Relaxed structures from a DFT study of the reaction Si-H* + HfCp(NMe2)3 → Si-Hf(C5H5)(NMe2)2* + HNMe2 (ligand exchange on a hydrogen-ended surface) on Si(100)-(2×1), with one H on each dimer atom

They can include metastable forms and reference structures, such as a clean host or a free molecule. Learned potentials proposed many of the starting structures, and made any amorphous part.

A slab (H24Si56), relaxed in r2SCAN+rVV10 with the first 32 atoms held:
80
Lattice="10.8715 0 0 0 10.8715 0 0 0 30" pbc="T T F"
H 0.806 0.806 6.005
H 6.239 0.804 6
H 1.912 1.912 6.005
H 7.35 1.914 6
H 3.524 3.524 6.005
H 8.957 3.522 6
H 4.63 4.63 6.005
H 10.068 4.632 6
H 0.804 6.239 6
H 6.242 6.242 6.005
H 7.348 7.348 6.005
H 1.914 7.35 6
H 3.522 8.957 6
H 8.959 8.959 6.005
H 4.632 10.068 6
H 10.066 10.066 6.005
Si 0 0 6.928
Si 5.436 0 6.928
Si 2.718 2.718 6.928
Si 8.154 2.718 6.928
Si 0 5.436 6.928
Si 5.436 5.436 6.928
Si 2.718 8.154 6.928
Si 8.154 8.154 6.928
Si 4.077 1.359 8.287
Si 9.513 1.359 8.287
Si 1.359 4.077 8.287
Si 6.795 4.077 8.287
Si 4.077 6.795 8.287
Si 9.513 6.795 8.287
Si 1.359 9.513 8.287
Si 6.795 9.513 8.287
Si 8.13 0.023 9.643
Si 5.459 2.695 9.643
Si 10.848 2.741 9.643
Si 8.177 5.413 9.643
Si 2.694 5.459 9.643
Si 0.023 8.13 9.643
Si 5.412 8.177 9.643
Si 2.741 10.848 9.643
Si 1.359 1.359 10.917
Si 4.076 4.077 10.917
Si 6.795 6.794 10.917
Si 9.512 9.513 10.917
Si 6.795 1.359 11.084
Si 9.512 4.077 11.084
Si 1.359 6.795 11.084
Si 4.077 9.512 11.084
Si 0 0 12.232
Si 2.718 2.718 12.232
Si 5.436 5.436 12.232
Si 8.154 8.153 12.232
Si 5.436 0 12.485
Si 8.153 2.718 12.485
Si 0 5.436 12.485
Si 2.718 8.153 12.485
Si 9.589 1.282 13.724
Si 3.999 1.436 13.725
Si 1.436 4 13.725
Si 6.717 4.154 13.724
Si 4.154 6.717 13.725
Si 9.435 6.872 13.725
Si 6.872 9.435 13.725
Si 1.281 9.589 13.725
Si 2.21 0.507 14.944
Si 0.507 2.21 14.944
Si 4.928 3.225 14.944
Si 3.225 4.928 14.944
Si 7.646 5.943 14.943
Si 5.943 7.646 14.943
Si 10.363 8.661 14.944
Si 8.661 10.364 14.943
H 2.588 0.13 16.338
H 0.129 2.587 16.338
H 5.306 2.847 16.338
H 2.848 5.306 16.338
H 8.023 5.565 16.338
H 5.565 8.024 16.337
H 10.741 8.284 16.338
H 8.282 10.742 16.337

A slab (C11H47HfN3Si56), relaxed in r2SCAN+rVV10 with the first 32 atoms held:
118
Lattice="10.8715 0 0 0 10.8715 0 0 0 30" pbc="T T F"
H 0.806 0.806 6.005
H 6.239 0.804 6
H 1.912 1.912 6.005
H 7.35 1.914 6
H 3.524 3.524 6.005
H 8.957 3.522 6
H 4.63 4.63 6.005
H 10.068 4.632 6
H 0.804 6.239 6
H 6.242 6.242 6.005
H 7.348 7.348 6.005
H 1.914 7.35 6
H 3.522 8.957 6
H 8.959 8.959 6.005
H 4.632 10.068 6
H 10.066 10.066 6.005
Si 0 0 6.928
Si 5.436 0 6.928
Si 2.718 2.718 6.928
Si 8.154 2.718 6.928
Si 0 5.436 6.928
Si 5.436 5.436 6.928
Si 2.718 8.154 6.928
Si 8.154 8.154 6.928
Si 4.077 1.359 8.287
Si 9.513 1.359 8.287
Si 1.359 4.077 8.287
Si 6.795 4.077 8.287
Si 4.077 6.795 8.287
Si 9.513 6.795 8.287
Si 1.359 9.513 8.287
Si 6.795 9.513 8.287
Si 8.131 0.023 9.645
Si 5.462 2.693 9.641
Si 10.848 2.741 9.644
Si 8.177 5.411 9.642
Si 2.694 5.459 9.644
Si 0.022 8.133 9.643
Si 5.412 8.178 9.643
Si 2.739 10.849 9.643
Si 1.357 1.358 10.919
Si 4.079 4.073 10.912
Si 6.796 6.794 10.913
Si 9.513 9.515 10.922
Si 6.796 1.359 11.086
Si 9.511 4.076 11.086
Si 1.356 6.797 11.083
Si 4.074 9.515 11.083
Si 10.868 0.006 12.241
Si 2.723 2.715 12.228
Si 5.437 5.433 12.225
Si 8.155 8.148 12.232
Si 5.433 0.001 12.485
Si 8.155 2.716 12.491
Si 10.869 5.439 12.483
Si 2.711 8.16 12.483
Si 9.586 1.284 13.744
Si 3.997 1.433 13.731
Si 1.437 4.001 13.71
Si 6.718 4.156 13.723
Si 4.148 6.717 13.709
Si 9.437 6.872 13.733
Si 6.871 9.433 13.716
Si 1.279 9.595 13.732
Si 0.516 2.223 14.944
Si 4.922 3.236 14.933
Si 3.218 4.934 14.932
Si 7.644 5.942 14.948
Si 5.937 7.64 14.924
Si 2.209 0.51 14.958
Si 10.361 8.665 14.952
Si 8.648 10.359 14.951
H 0.172 2.645 16.331
H 5.295 2.881 16.332
H 2.843 5.312 16.328
H 8.012 5.563 16.346
H 5.533 8.008 16.311
H 10.749 8.288 16.345
H 8.221 10.706 16.339
H 2.582 0.132 16.353
H 8.518 2.155 16.675
H 5.593 0.431 16.924
H 10.176 0.496 17.449
H 7.548 8.725 17.609
C 8.249 2.314 17.733
H 7.213 2.644 17.767
C 5.312 0.311 17.962
H 8.881 3.14 18.093
H 8.967 7.831 18.162
H 5.118 8.974 18.181
C 9.851 0.726 18.478
N 8.451 1.118 18.52
C 7.964 8.176 18.459
H 7.344 7.276 18.608
C 5.067 9.958 18.621
H 5.251 2.412 18.718
H 10.502 1.535 18.841
C 5.145 1.355 18.907
H 10.029 10.711 19.088
N 8.022 9.009 19.641
Hf 7.18 0.001 19.678
C 4.751 10.243 19.972
C 4.792 0.773 20.146
H 9.696 8.017 20.463
C 8.669 8.311 20.731
H 4.518 9.51 20.731
H 9.205 1.926 21.037
H 8.135 7.386 21
H 4.609 1.307 21.066
N 7.666 0.602 21.561
H 8.72 8.946 21.616
C 8.67 1.581 21.922
H 8.222 2.459 22.412
H 6.199 10.266 22.471
H 9.404 1.16 22.625
C 6.946 0.148 22.732
H 6.427 0.975 23.243
H 7.625 10.561 23.467

A slab (C11H47HfN3Si56), relaxed in r2SCAN+rVV10 with the first 32 atoms held:
118
Lattice="10.8715 0 0 0 10.8715 0 0 0 30" pbc="T T F"
H 0.806 0.806 6.005
H 6.239 0.804 6
H 1.912 1.912 6.005
H 7.35 1.914 6
H 3.524 3.524 6.005
H 8.957 3.522 6
H 4.63 4.63 6.005
H 10.068 4.632 6
H 0.804 6.239 6
H 6.242 6.242 6.005
H 7.348 7.348 6.005
H 1.914 7.35 6
H 3.522 8.957 6
H 8.959 8.959 6.005
H 4.632 10.068 6
H 10.066 10.066 6.005
Si 0 0 6.928
Si 5.436 0 6.928
Si 2.718 2.718 6.928
Si 8.154 2.718 6.928
Si 0 5.436 6.928
Si 5.436 5.436 6.928
Si 2.718 8.154 6.928
Si 8.154 8.154 6.928
Si 4.077 1.359 8.287
Si 9.513 1.359 8.287
Si 1.359 4.077 8.287
Si 6.795 4.077 8.287
Si 4.077 6.795 8.287
Si 9.513 6.795 8.287
Si 1.359 9.513 8.287
Si 6.795 9.513 8.287
Si 8.131 0.025 9.645
Si 5.464 2.691 9.64
Si 10.847 2.741 9.644
Si 8.177 5.411 9.644
Si 2.695 5.459 9.642
Si 0.019 8.134 9.643
Si 5.413 8.176 9.644
Si 2.74 10.849 9.644
Si 1.355 1.357 10.918
Si 4.083 4.073 10.907
Si 6.796 6.794 10.918
Si 9.511 9.517 10.923
Si 6.801 1.363 11.089
Si 9.509 4.073 11.088
Si 1.353 6.795 11.078
Si 4.079 9.515 11.083
Si 10.869 0.004 12.245
Si 2.725 2.716 12.22
Si 5.441 5.425 12.227
Si 8.149 8.158 12.235
Si 5.441 0.003 12.483
Si 8.156 2.719 12.504
Si 10.866 5.438 12.481
Si 2.712 8.154 12.473
Si 4.005 1.437 13.717
Si 1.443 4.004 13.703
Si 6.718 4.157 13.744
Si 4.144 6.711 13.695
Si 9.43 6.874 13.724
Si 6.869 9.442 13.732
Si 1.286 9.586 13.726
Si 9.591 1.282 13.754
Si 2.228 0.5 14.941
Si 0.541 2.214 14.931
Si 4.915 3.228 14.944
Si 3.219 4.935 14.932
Si 7.63 5.969 14.948
Si 5.911 7.65 14.921
Si 10.369 8.655 14.944
Si 8.662 10.353 14.964
H 2.604 0.132 16.339
H 0.234 2.628 16.329
H 5.264 2.841 16.342
H 2.834 5.319 16.323
H 5.475 7.996 16.302
H 10.753 8.265 16.335
H 8.002 5.646 16.355
H 8.298 10.7 16.371
H 7.677 3.144 16.61
H 5.934 10.47 16.792
H 8.996 2.046 17.013
C 8.415 2.889 17.387
H 9.094 3.753 17.478
H 10.66 0.605 17.553
H 7.419 8.511 17.658
H 5.671 0.948 17.91
C 5.798 10.738 17.854
H 4.862 10.262 18.184
H 6.195 3.939 18.351
C 10.482 0.398 18.598
N 7.771 2.563 18.638
C 7.06 8.869 18.638
H 9.873 9.136 18.565
N 6.92 10.309 18.672
H 6.096 8.374 18.821
C 6.961 3.674 19.096
C 10.072 10.03 19.135
H 7.569 4.579 19.26
H 7.759 8.52 19.399
Hf 8.131 0.796 19.603
H 0.052 2.35 19.577
C 10.628 1.315 19.665
H 6.454 3.423 20.027
C 9.966 10.172 20.536
C 10.308 0.635 20.865
H 5.616 10.517 21.114
H 9.663 9.407 21.236
N 7.094 1.111 21.321
C 5.96 0.378 21.843
H 10.325 1.056 21.859
H 8.382 2.692 21.851
H 5.123 1.053 22.075
C 7.559 2.103 22.268
H 6.758 2.811 22.528
H 6.212 10.72 22.775
H 7.91 1.65 23.209

A slab (C11H47HfN3Si56), relaxed in r2SCAN+rVV10 with the first 32 atoms held:
118
Lattice="10.8715 0 0 0 10.8715 0 0 0 30" pbc="T T F"
H 0.806 0.806 6.005
H 6.239 0.804 6
H 1.912 1.912 6.005
H 7.35 1.914 6
H 3.524 3.524 6.005
H 8.957 3.522 6
H 4.63 4.63 6.005
H 10.068 4.632 6
H 0.804 6.239 6
H 6.242 6.242 6.005
H 7.348 7.348 6.005
H 1.914 7.35 6
H 3.522 8.957 6
H 8.959 8.959 6.005
H 4.632 10.068 6
H 10.066 10.066 6.005
Si 0 0 6.928
Si 5.436 0 6.928
Si 2.718 2.718 6.928
Si 8.154 2.718 6.928
Si 0 5.436 6.928
Si 5.436 5.436 6.928
Si 2.718 8.154 6.928
Si 8.154 8.154 6.928
Si 4.077 1.359 8.287
Si 9.513 1.359 8.287
Si 1.359 4.077 8.287
Si 6.795 4.077 8.287
Si 4.077 6.795 8.287
Si 9.513 6.795 8.287
Si 1.359 9.513 8.287
Si 6.795 9.513 8.287
Si 8.127 0.025 9.642
Si 5.461 2.693 9.644
Si 10.848 2.741 9.643
Si 8.177 5.412 9.644
Si 2.697 5.457 9.643
Si 0.022 8.132 9.643
Si 5.413 8.177 9.643
Si 2.742 10.848 9.644
Si 1.359 1.359 10.917
Si 4.079 4.075 10.917
Si 6.795 6.794 10.918
Si 9.508 9.515 10.914
Si 6.794 1.358 11.088
Si 9.511 4.073 11.084
Si 1.361 6.794 11.08
Si 4.081 9.515 11.085
Si 10.865 0.004 12.228
Si 2.723 2.713 12.232
Si 5.438 5.434 12.235
Si 8.152 8.156 12.232
Si 5.436 0.001 12.495
Si 8.152 2.715 12.491
Si 0.002 5.433 12.477
Si 2.722 8.152 12.478
Si 9.591 1.284 13.734
Si 3.998 1.434 13.738
Si 1.438 4 13.714
Si 6.718 4.153 13.731
Si 4.155 6.719 13.724
Si 9.439 6.868 13.714
Si 6.873 9.435 13.734
Si 1.282 9.588 13.705
Si 2.196 0.5 14.935
Si 0.513 2.219 14.942
Si 4.92 3.234 14.949
Si 3.218 4.934 14.94
Si 7.657 5.943 14.941
Si 5.949 7.638 14.944
Si 10.379 8.649 14.931
Si 8.679 10.347 14.94
H 2.529 0.086 16.327
H 0.158 2.616 16.334
H 5.29 2.875 16.349
H 2.838 5.309 16.336
H 8.052 5.579 16.332
H 5.571 7.998 16.343
H 10.76 8.276 16.326
H 8.326 10.693 16.348
H 5.157 0.399 16.432
H 7.6 2.251 16.583
H 6.345 10.401 17.419
C 5.344 10.841 17.434
C 7.976 2.555 17.549
H 4.624 10.017 17.563
H 3.525 1.961 17.729
H 9.62 1.108 17.922
H 6.641 4.258 18.086
C 9.041 1.956 18.255
C 7.468 3.614 18.347
N 5.224 0.941 18.494
C 3.873 1.432 18.632
H 3.163 0.607 18.806
H 9.276 9.304 19.364
H 3.8 2.122 19.475
C 9.195 2.64 19.485
C 8.231 3.671 19.536
Hf 6.883 1.509 19.556
H 6.926 8.668 19.605
H 9.815 0.005 19.98
N 7.731 10.585 20.031
C 9.084 10.082 20.12
H 5.757 9.854 20.213
H 9.916 2.411 20.257
C 6.789 9.508 20.304
H 8.084 4.363 20.351
H 5.494 4.084 20.494
H 9.273 9.625 21.103
N 6.008 2.194 21.268
H 6.924 9.111 21.321
C 5.448 3.517 21.427
H 4.39 3.471 21.727
H 5.976 4.097 22.201
H 6.352 0.452 22.391
C 5.919 1.447 22.506
H 4.874 1.33 22.83
H 6.457 1.952 23.323

A slab (C11H47HfN3Si56), relaxed in r2SCAN+rVV10 with the first 32 atoms held:
118
Lattice="10.8715 0 0 0 10.8715 0 0 0 30" pbc="T T F"
H 0.806 0.806 6.006
H 6.239 0.804 6
H 1.912 1.912 6.006
H 7.35 1.914 6
H 3.524 3.524 6.006
H 8.957 3.522 6
H 4.63 4.63 6.006
H 10.068 4.632 6
H 0.804 6.239 6
H 6.242 6.242 6.006
H 7.348 7.348 6.006
H 1.914 7.35 6
H 3.522 8.957 6
H 8.959 8.959 6.006
H 4.632 10.068 6
H 10.066 10.066 6.006
Si 0 0 6.928
Si 5.436 0 6.928
Si 2.718 2.718 6.928
Si 8.154 2.718 6.928
Si 0 5.436 6.928
Si 5.436 5.436 6.928
Si 2.718 8.154 6.928
Si 8.154 8.154 6.928
Si 4.077 1.359 8.287
Si 9.513 1.359 8.287
Si 1.359 4.077 8.287
Si 6.795 4.077 8.287
Si 4.077 6.795 8.287
Si 9.513 6.795 8.287
Si 1.359 9.513 8.287
Si 6.795 9.513 8.287
Si 8.13 0.024 9.644
Si 5.46 2.695 9.644
Si 10.85 2.74 9.644
Si 8.178 5.41 9.642
Si 2.696 5.458 9.644
Si 0.025 8.132 9.643
Si 5.411 8.179 9.643
Si 2.74 10.85 9.645
Si 1.36 1.36 10.922
Si 4.077 4.075 10.92
Si 6.794 6.794 10.91
Si 9.515 9.515 10.917
Si 6.792 1.358 11.087
Si 9.512 4.073 11.083
Si 1.362 6.797 11.083
Si 4.077 9.517 11.085
Si 10.868 0.005 12.239
Si 2.723 2.714 12.241
Si 5.436 5.44 12.229
Si 8.154 8.151 12.222
Si 5.433 0.002 12.492
Si 8.154 2.714 12.487
Si 0.003 5.434 12.477
Si 2.719 8.159 12.486
Si 9.582 1.279 13.74
Si 4 1.434 13.748
Si 1.435 4.003 13.721
Si 6.718 4.155 13.717
Si 4.157 6.724 13.725
Si 9.439 6.867 13.711
Si 6.877 9.434 13.713
Si 1.282 9.594 13.727
Si 0.502 2.222 14.947
Si 4.928 3.242 14.944
Si 3.221 4.938 14.94
Si 7.656 5.938 14.934
Si 5.96 7.643 14.933
Si 10.363 8.654 14.931
Si 8.653 10.351 14.949
Si 2.197 0.512 14.958
H 0.138 2.618 16.34
H 5.316 2.91 16.345
H 2.845 5.315 16.336
H 8.033 5.562 16.332
H 5.615 8.022 16.332
H 10.758 8.246 16.312
H 8.245 10.678 16.348
H 2.547 0.134 16.359
H 5.299 0.012 16.46
H 10.402 0.152 17.268
H 6.423 0.955 17.448
C 5.514 0.35 17.49
H 4.089 9.03 17.471
H 8.73 1.943 17.634
H 4.683 1.011 17.786
H 9.135 7.69 18.067
C 10.239 10.7 18.311
H 6.554 7.059 18.361
H 10.425 9.628 18.35
N 5.658 10.107 18.399
C 4.423 9.358 18.468
C 8.718 1.599 18.681
N 8.911 0.158 18.769
H 0.138 0.338 18.912
H 3.608 9.97 18.885
C 8.57 7.755 18.986
H 7.767 1.899 19.129
C 7.209 7.413 19.142
H 4.529 8.472 19.095
H 9.52 2.138 19.207
Hf 7.35 9.929 19.541
C 9.057 8.199 20.241
H 10.06 8.54 20.45
C 6.848 7.662 20.486
H 4.77 0.501 20.657
H 5.871 7.514 20.924
N 6.812 0.298 21.07
C 7.994 8.143 21.168
C 5.496 0.781 21.421
H 5.485 1.878 21.516
H 8.793 0.331 21.777
C 7.796 0.684 22.059
H 7.854 1.779 22.16
H 8.039 8.428 22.209
H 5.151 0.376 22.386
H 7.565 0.278 23.057

A slab (C9H40HfN2Si56), relaxed in r2SCAN+rVV10 with the first 32 atoms held:
108
Lattice="10.8715 0 0 0 10.8715 0 0 0 30" pbc="T T F"
H 0.806 0.806 6.005
H 6.239 0.804 6
H 1.912 1.912 6.005
H 7.35 1.914 6
H 3.524 3.524 6.005
H 8.957 3.522 6
H 4.63 4.63 6.005
H 10.068 4.632 6
H 0.804 6.239 6
H 6.242 6.242 6.005
H 7.348 7.348 6.005
H 1.914 7.35 6
H 3.522 8.957 6
H 8.959 8.959 6.005
H 4.632 10.068 6
H 10.066 10.066 6.005
Si 0 0 6.928
Si 5.436 0 6.928
Si 2.718 2.718 6.928
Si 8.154 2.718 6.928
Si 0 5.436 6.928
Si 5.436 5.436 6.928
Si 2.718 8.154 6.928
Si 8.154 8.154 6.928
Si 4.077 1.359 8.287
Si 9.513 1.359 8.287
Si 1.359 4.077 8.287
Si 6.795 4.077 8.287
Si 4.077 6.795 8.287
Si 9.513 6.795 8.287
Si 1.359 9.513 8.287
Si 6.795 9.513 8.287
Si 8.132 0.024 9.644
Si 5.465 2.688 9.64
Si 10.848 2.74 9.644
Si 8.177 5.412 9.647
Si 2.694 5.46 9.64
Si 0.018 8.135 9.642
Si 5.41 8.178 9.642
Si 2.742 10.849 9.647
Si 1.352 1.353 10.922
Si 4.08 4.071 10.902
Si 6.796 6.802 10.917
Si 9.512 9.518 10.923
Si 6.802 1.359 11.089
Si 9.508 4.068 11.089
Si 1.353 6.795 11.074
Si 4.084 9.517 11.088
Si 2.719 2.72 12.218
Si 5.439 5.426 12.215
Si 8.139 8.174 12.238
Si 10.863 0.003 12.25
Si 8.167 2.699 12.507
Si 10.864 5.439 12.475
Si 2.706 8.159 12.469
Si 5.457 10.867 12.495
Si 4.006 1.436 13.705
Si 1.43 4 13.705
Si 6.723 4.153 13.721
Si 4.142 6.715 13.681
Si 9.432 6.887 13.705
Si 1.273 9.579 13.731
Si 9.57 1.237 13.774
Si 6.912 9.47 13.77
Si 2.225 0.503 14.923
Si 0.522 2.201 14.922
Si 4.907 3.245 14.914
Si 3.21 4.944 14.917
Si 7.635 5.968 14.915
Si 5.922 7.645 14.891
Si 10.33 8.677 14.94
Si 8.626 10.399 15.141
H 2.629 0.15 16.32
H 0.222 2.582 16.333
H 5.26 2.895 16.323
H 2.844 5.323 16.317
H 7.988 5.654 16.333
H 5.492 7.921 16.292
H 10.761 8.174 16.279
H 7.668 2.424 16.586
H 9.014 3.55 16.648
H 5.521 10.18 16.674
C 8.354 2.937 17.277
C 5.96 10.343 17.646
H 0.255 0.351 17.713
H 0.869 9.568 17.698
Hf 8.391 0.116 17.852
H 7.753 3.616 17.901
H 5.644 1.651 17.961
N 9.114 1.986 18.061
H 6.675 8.314 18.226
C 6.009 0.706 18.335
C 0.297 10.293 18.289
H 10.738 3.261 18.485
C 6.551 9.358 18.475
N 9.83 9.786 18.583
H 10.499 7.8 18.703
C 9.999 2.631 19.001
H 0.859 10.495 19.212
C 9.914 8.525 19.284
H 8.925 8.099 19.448
C 6.647 0.495 19.576
H 10.539 1.889 19.591
H 9.443 3.28 19.693
C 6.981 9.991 19.662
H 6.85 1.247 20.324
H 10.412 8.64 20.258
H 7.483 9.52 20.492

A slab (C9H40HfN2Si56), relaxed in r2SCAN+rVV10 with the first 32 atoms held:
108
Lattice="10.8715 0 0 0 10.8715 0 0 0 30" pbc="T T F"
H 0.806 0.806 6.005
H 6.239 0.804 6
H 1.912 1.912 6.005
H 7.35 1.914 6
H 3.524 3.524 6.005
H 8.957 3.522 6
H 4.63 4.63 6.005
H 10.068 4.632 6
H 0.804 6.239 6
H 6.242 6.242 6.005
H 7.348 7.348 6.005
H 1.914 7.35 6
H 3.522 8.957 6
H 8.959 8.959 6.005
H 4.632 10.068 6
H 10.066 10.066 6.005
Si 0 0 6.928
Si 5.436 0 6.928
Si 2.718 2.718 6.928
Si 8.154 2.718 6.928
Si 0 5.436 6.928
Si 5.436 5.436 6.928
Si 2.718 8.154 6.928
Si 8.154 8.154 6.928
Si 4.077 1.359 8.287
Si 9.513 1.359 8.287
Si 1.359 4.077 8.287
Si 6.795 4.077 8.287
Si 4.077 6.795 8.287
Si 9.513 6.795 8.287
Si 1.359 9.513 8.287
Si 6.795 9.513 8.287
Si 8.129 0.022 9.644
Si 5.465 2.688 9.64
Si 10.847 2.743 9.642
Si 8.176 5.412 9.647
Si 2.694 5.459 9.64
Si 0.019 8.136 9.642
Si 5.414 8.177 9.644
Si 2.742 10.849 9.647
Si 1.351 1.358 10.917
Si 4.082 4.074 10.902
Si 6.8 6.802 10.922
Si 9.507 9.514 10.923
Si 6.794 1.352 11.089
Si 9.508 4.07 11.088
Si 1.358 6.801 11.074
Si 4.086 9.517 11.089
Si 10.851 0.014 12.238
Si 2.727 2.715 12.215
Si 5.434 5.434 12.218
Si 8.151 8.163 12.25
Si 8.158 2.696 12.495
Si 10.866 5.448 12.469
Si 2.714 8.162 12.475
Si 5.454 10.858 12.507
Si 4.001 1.431 13.721
Si 1.439 4.012 13.681
Si 6.718 4.148 13.706
Si 4.154 6.724 13.705
Si 9.446 6.881 13.731
Si 1.267 9.594 13.705
Si 9.555 1.242 13.77
Si 6.917 9.456 13.774
Si 2.186 0.52 14.915
Si 0.508 2.232 14.891
Si 4.908 3.246 14.914
Si 3.209 4.944 14.917
Si 7.651 5.929 14.923
Si 5.952 7.633 14.922
Si 10.349 8.696 14.939
Si 8.627 10.4 15.141
H 2.5 0.167 16.333
H 0.23 2.664 16.291
H 5.259 2.893 16.322
H 2.831 5.31 16.317
H 8.004 5.525 16.321
H 5.572 7.932 16.333
H 10.852 8.264 16.279
H 5.716 0.474 16.592
H 8.827 2.632 16.667
H 4.59 10.001 16.672
C 5.211 10.662 17.291
C 8.67 2.193 17.64
H 9.473 7.283 17.706
H 7.815 7.888 17.723
H 4.54 0.394 17.922
Hf 8.039 10.631 17.852
H 6.491 2.5 17.966
N 6.171 9.903 18.066
H 10.706 1.489 18.211
C 7.439 2.14 18.336
C 8.747 7.854 18.297
C 9.663 1.608 18.465
H 4.908 8.271 18.492
N 9.248 9.197 18.582
H 0.365 8.536 18.696
C 5.536 9.013 19.007
H 8.552 7.296 19.224
C 10.513 9.123 19.277
H 0.065 10.114 19.429
C 7.66 1.503 19.576
H 6.283 8.476 19.593
C 9.037 1.176 19.656
H 4.886 9.563 19.703
H 6.912 1.299 20.328
H 10.406 8.633 20.255
H 9.515 0.678 20.485

A slab (C9H40HfN2Si56), relaxed in r2SCAN+rVV10 with the first 32 atoms held:
108
Lattice="10.8715 0 0 0 10.8715 0 0 0 30" pbc="T T F"
H 0.806 0.806 6.005
H 6.239 0.804 6
H 1.912 1.912 6.005
H 7.35 1.914 6
H 3.524 3.524 6.005
H 8.957 3.522 6
H 4.63 4.63 6.005
H 10.068 4.632 6
H 0.804 6.239 6
H 6.242 6.242 6.005
H 7.348 7.348 6.005
H 1.914 7.35 6
H 3.522 8.957 6
H 8.959 8.959 6.005
H 4.632 10.068 6
H 10.066 10.066 6.005
Si 0 0 6.928
Si 5.436 0 6.928
Si 2.718 2.718 6.928
Si 8.154 2.718 6.928
Si 0 5.436 6.928
Si 5.436 5.436 6.928
Si 2.718 8.154 6.928
Si 8.154 8.154 6.928
Si 4.077 1.359 8.287
Si 9.513 1.359 8.287
Si 1.359 4.077 8.287
Si 6.795 4.077 8.287
Si 4.077 6.795 8.287
Si 9.513 6.795 8.287
Si 1.359 9.513 8.287
Si 6.795 9.513 8.287
Si 8.132 0.02 9.645
Si 5.465 2.687 9.641
Si 10.848 2.741 9.642
Si 8.176 5.412 9.648
Si 2.691 5.462 9.638
Si 0.018 8.135 9.642
Si 5.415 8.179 9.643
Si 2.744 10.849 9.648
Si 1.35 1.354 10.917
Si 4.077 4.074 10.897
Si 6.802 6.808 10.921
Si 9.509 9.511 10.927
Si 6.797 1.351 11.089
Si 9.506 4.065 11.087
Si 1.355 6.8 11.075
Si 4.093 9.521 11.09
Si 10.857 0.006 12.244
Si 2.719 2.719 12.212
Si 5.431 5.436 12.204
Si 8.15 8.166 12.26
Si 8.161 2.691 12.498
Si 10.861 5.441 12.468
Si 2.714 8.169 12.466
Si 5.462 10.863 12.515
Si 4.001 1.444 13.712
Si 1.427 4.005 13.687
Si 6.71 4.148 13.69
Si 4.146 6.726 13.684
Si 9.445 6.874 13.732
Si 1.28 9.593 13.716
Si 9.563 1.233 13.774
Si 6.929 9.463 13.797
Si 2.21 0.519 14.926
Si 0.497 2.225 14.91
Si 4.896 3.269 14.903
Si 3.197 4.956 14.902
Si 7.638 5.923 14.913
Si 5.937 7.631 14.908
Si 10.369 8.673 14.944
Si 8.662 10.386 15.164
H 2.616 0.139 16.314
H 0.131 2.661 16.29
H 5.234 2.957 16.319
H 2.829 5.329 16.303
H 7.975 5.497 16.307
H 5.518 7.925 16.313
H 10.841 8.232 16.296
H 5.734 0.619 16.379
C 6.069 0.549 17.402
H 7.718 8.061 17.367
H 9.103 7.046 17.722
H 0.942 1.241 17.773
H 6.875 2.581 17.814
H 5.579 9.313 17.924
H 0.296 10.475 17.89
Hf 8.423 10.667 17.933
C 6.652 1.585 18.167
C 8.414 7.775 18.167
C 5.975 10.271 18.225
C 0.299 0.588 18.372
N 9.821 1.14 18.477
H 10.532 3.118 18.464
N 9.128 8.927 18.676
H 7.829 7.264 18.947
C 9.871 2.466 19.05
H 8.884 2.924 19.071
H 0.763 0.478 19.363
H 10.842 7.906 19.352
C 6.934 1.07 19.455
C 6.508 10.591 19.493
C 10.049 8.57 19.726
H 10.268 2.441 20.076
H 10.519 9.458 20.148
H 7.391 1.609 20.271
H 6.585 9.923 20.338
H 9.537 8.038 20.542
